Relaxed surfaces of BaSn2P2 (P42mc)

Miller indices refer to the conventional cell with roughly a = 8.1 Å, c = 9.2 Å. A slab's termination, or an adsorbate's site, needn't be the most stable one. Unless it was free, the lattice is the bulk crystal's, which may come from another functional.

A (110) slab (8 Ba, 16 P and 16 Sn atoms), relaxed in r2SCAN+rVV10 with the first 14 atoms held:
40
Lattice="9.0836 0 0 0 11.4393 0 0 0 27.7327" pbc="T T F"
Sn 3.224 1.009 12.016
Sn 7.765 10.43 12.016
Sn 5.685 1.877 12.883
Sn 1.144 9.563 12.883
P 2.317 5.741 13.62
P 6.859 5.698 13.62
Ba 0.26 2.86 13.866
Ba 4.802 8.579 13.866
P 6.859 0.022 14.113
P 2.317 11.418 14.113
Sn 5.685 3.843 14.85
Sn 1.144 7.596 14.85
Sn 3.224 4.711 15.717
Sn 7.765 6.729 15.717
P 2.345 0.124 8.018
P 6.887 11.315 8.018
Ba 4.739 2.036 8.594
Ba 0.197 9.404 8.594
Sn 1.12 2.286 8.768
Sn 5.662 9.153 8.768
Sn 7.974 1.044 9.985
Sn 3.432 10.395 9.985
P 2.323 3.126 10.919
P 6.865 8.313 10.919
P 6.891 3.119 11.026
P 2.349 8.32 11.026
Ba 4.538 5.643 11.299
Ba 9.08 5.796 11.299
P 2.201 2.476 16.397
P 6.743 8.963 16.397
Ba 4.667 0.365 16.502
Ba 0.126 11.074 16.502
P 7.024 2.818 16.823
P 2.482 8.622 16.823
Sn 7.149 5.147 17.941
Sn 2.607 6.292 17.941
Sn 0.487 2.783 18.23
Sn 5.029 8.656 18.23
P 0.477 5.159 19.153
P 5.019 6.281 19.153

A (100) slab (16 Ba, 32 P and 32 Sn atoms), relaxed in r2SCAN+rVV10 with the first 30 atoms held:
80
Lattice="8.0888 0 0 0 18.1672 0 0 0 31.9776" pbc="T T F"
Sn 4.044 3.224 13.371
Sn 4.044 12.307 13.371
P 1.832 2.317 14.126
P 6.256 2.317 14.126
P 1.832 11.401 14.126
P 6.256 11.401 14.126
P 1.863 6.859 14.156
P 6.226 6.859 14.156
P 1.863 15.943 14.156
P 6.226 15.943 14.156
Sn 4.044 5.685 14.598
Sn 4.044 14.769 14.598
Ba 4.044 0.26 15.989
Ba 0 4.506 15.989
Ba 0 9.048 15.989
Ba 4.044 9.344 15.989
Ba 0 13.59 15.989
Ba 0 18.132 15.989
Sn 4.044 5.685 17.379
Sn 4.044 14.769 17.379
P 1.863 6.859 17.821
P 6.226 6.859 17.821
P 1.863 15.943 17.821
P 6.226 15.943 17.821
P 1.832 2.317 17.852
P 6.256 2.317 17.852
P 1.832 11.401 17.852
P 6.256 11.401 17.852
Sn 4.044 3.224 18.606
Sn 4.044 12.307 18.606
Ba 0 13.56 8.368
Sn 4.044 14.84 8.63
Ba 0 0.024 8.811
Ba 4.044 9.324 9.021
P 1.898 6.888 9.704
P 6.191 6.888 9.704
P 1.865 15.741 9.704
P 6.223 15.741 9.704
P 1.91 11.569 9.848
P 6.179 11.569 9.848
P 1.734 2.459 9.886
P 6.355 2.459 9.886
Sn 4.044 5.665 9.88
Sn 4.044 2.968 10.53
Sn 4.044 12.76 10.542
Ba 0 4.784 11.523
Sn 1.393 10.281 11.916
Sn 6.695 10.281 11.916
Sn 2.618 16.771 11.872
Sn 5.47 16.771 11.872
Sn 1.416 1.113 11.989
Sn 6.673 1.113 11.989
Sn 2.588 7.778 11.971
Sn 5.501 7.778 11.971
Ba 0 13.881 12.125
Ba 0 4.797 19.853
Sn 1.416 10.197 19.988
Sn 6.673 10.197 19.988
Sn 2.588 16.862 20.007
Sn 5.501 16.862 20.007
Sn 1.393 1.197 20.061
Sn 6.695 1.197 20.061
Sn 2.618 7.687 20.105
Sn 5.47 7.687 20.105
Ba 0 13.867 20.454
Sn 4.044 3.676 21.436
Sn 4.044 12.051 21.447
P 1.91 2.486 22.129
P 6.179 2.486 22.129
P 1.734 11.543 22.091
P 6.355 11.543 22.091
Sn 4.044 14.748 22.098
P 1.865 6.658 22.273
P 6.223 6.658 22.273
P 1.898 15.972 22.274
P 6.191 15.972 22.274
Ba 4.044 0.241 22.957
Ba 0 9.108 23.167
Sn 4.044 5.756 23.347
Ba 0 4.476 23.61

A (110) slab (8 Ba, 16 P and 16 Sn atoms), relaxed in r2SCAN+rVV10 with the first 16 atoms held:
40
Lattice="9.0836 0 0 0 11.4393 0 0 0 26.3717" pbc="T T F"
Ba 4.506 0 11.743
Ba 9.048 0 11.743
P 6.859 2.613 11.721
P 2.317 8.826 11.721
P 2.317 2.613 11.765
P 6.859 8.826 11.765
Sn 7.765 4.711 12.752
Sn 3.224 6.729 12.752
Sn 1.144 3.843 13.62
Sn 5.685 7.596 13.62
P 2.317 0.022 14.356
P 6.859 11.418 14.356
Ba 4.802 2.86 14.603
Ba 0.26 8.579 14.603
P 2.317 5.698 14.85
P 6.859 5.741 14.85
Sn 4.983 1.015 8.1
Sn 0.441 10.424 8.1
P 6.899 5.527 8.685
P 2.357 5.912 8.685
P 2.551 0.634 9.117
P 7.093 10.805 9.117
Ba 0.325 3.357 9.162
Ba 4.867 8.082 9.162
Sn 5.629 3.556 9.7
Sn 1.087 7.884 9.7
Sn 3.306 4.739 10.71
Sn 7.848 6.7 10.71
Sn 1.266 1.901 15.679
Sn 5.808 9.538 15.679
Sn 7.857 0.846 16.562
Sn 3.315 10.593 16.562
Ba 8.813 5.009 17.094
Ba 4.272 6.43 17.094
P 2.669 3.313 17.268
P 7.211 8.126 17.268
P 6.415 2.669 17.473
P 1.874 8.77 17.473
Sn 4.223 1.546 18.242
Sn 8.765 9.894 18.242

A (001) slab (8 Ba, 16 P and 16 Sn atoms), relaxed in r2SCAN+rVV10 with the first 20 atoms held:
40
Lattice="8.0888 0 0 0 8.0888 0 0 0 33.6717" pbc="T T F"
Ba 0 4.044 12.442
Sn 4.044 1.39 13.325
Sn 4.044 6.698 13.325
P 1.863 1.832 14.499
P 6.226 1.832 14.499
P 1.863 6.256 14.499
P 6.226 6.256 14.499
Sn 2.617 4.044 15.405
Sn 5.471 4.044 15.405
Ba 0 0 16.688
Ba 4.044 0 16.984
Sn 1.39 4.044 17.867
Sn 6.698 4.044 17.867
P 1.832 1.863 19.041
P 6.256 1.863 19.041
P 1.832 6.226 19.041
P 6.256 6.226 19.041
Sn 4.044 2.617 19.947
Sn 4.044 5.471 19.947
Ba 0 0 21.23
Sn 1.506 4.044 8.467
Sn 6.583 4.044 8.467
Ba 4.044 0 8.555
P 1.867 1.991 9.933
P 6.222 1.991 9.933
P 1.867 6.098 9.933
P 6.222 6.098 9.933
Sn 4.044 2.673 10.933
Sn 4.044 5.415 10.933
Ba 0 0 11.853
Ba 0 4.044 21.444
Sn 4.044 1.431 22.532
Sn 4.044 6.658 22.532
P 1.78 2.014 23.436
P 6.309 2.014 23.436
P 1.78 6.075 23.436
P 6.309 6.075 23.436
Sn 2.447 4.044 24.824
Sn 5.642 4.044 24.824
Ba 0 0 25.162

A (101) slab (16 Ba, 32 P and 32 Sn atoms), relaxed in r2SCAN+rVV10 with the first 34 atoms held:
80
Lattice="12.1631 0 0 0 16.1776 0 0 0 27.8817" pbc="T T F"
Ba 1.378 0 11.773
Ba 1.378 8.089 11.773
P 4.374 1.832 11.947
P 4.374 6.256 11.947
P 4.374 9.921 11.947
P 4.374 14.345 11.947
Ba 7.68 0 11.97
Ba 1.599 4.044 11.97
Sn 5.553 4.044 11.986
Ba 7.68 8.089 11.97
Ba 1.599 12.133 11.97
Sn 5.553 12.133 11.986
Sn 9.894 2.617 13.941
Sn 9.894 5.471 13.941
Sn 9.894 10.706 13.941
Sn 9.894 13.56 13.941
Sn 6.575 4.044 14.54
Sn 6.575 12.133 14.54
P 1.896 1.832 14.729
P 1.896 6.256 14.729
P 1.896 9.921 14.729
P 1.896 14.345 14.729
Ba 4.77 0 14.794
Ba 4.77 8.089 14.794
P 7.746 1.863 14.99
P 7.746 6.226 14.99
P 7.746 9.952 14.99
P 7.746 14.315 14.99
Sn 11.732 1.39 15.578
Sn 11.732 6.698 15.578
Sn 11.732 9.479 15.578
Sn 11.732 14.787 15.578
Sn 2.071 4.044 15.895
Sn 2.071 12.133 15.895
Sn 12.139 3.581 8.104
Sn 12.139 12.596 8.104
Sn 3 5.177 8.301
Sn 3 11.001 8.301
P 7.021 1.874 8.743
P 7.021 14.304 8.743
Ba 9.527 0 8.779
P 0.703 5.912 8.834
P 0.703 10.265 8.834
P 7.452 6.302 9.005
Ba 10.211 8.089 8.959
P 7.452 9.876 9.005
P 2.528 2.862 9.082
P 2.528 13.316 9.082
Sn 4.668 1.426 9.469
Sn 5.077 6.688 9.527
Sn 5.077 9.489 9.527
Sn 4.668 14.751 9.469
Sn 7.531 4.004 9.94
Sn 7.531 12.174 9.94
Sn 10.303 3.925 10.389
Sn 10.303 12.253 10.389
P 10.727 1.798 11.678
P 10.802 6.084 11.659
P 10.802 10.093 11.659
P 10.727 14.38 11.678
Sn 4.798 4.069 16.71
Sn 4.798 12.108 16.71
Ba 8.994 4.038 17.309
Ba 8.994 12.139 17.309
Ba 8.134 8.089 17.648
Ba 8.25 0 17.705
P 5.187 6.254 17.921
Ba 2.047 8.089 17.863
P 5.187 9.924 17.921
Ba 1.638 0 18.025
P 11.269 1.922 17.998
P 11.32 6.198 18.007
P 11.32 9.98 18.007
P 11.269 14.256 17.998
P 5.921 2.446 18.309
P 5.921 13.731 18.309
Sn 0.58 4.057 18.439
Sn 0.58 12.12 18.439
Sn 5.954 4.585 19.724
Sn 5.954 11.593 19.724
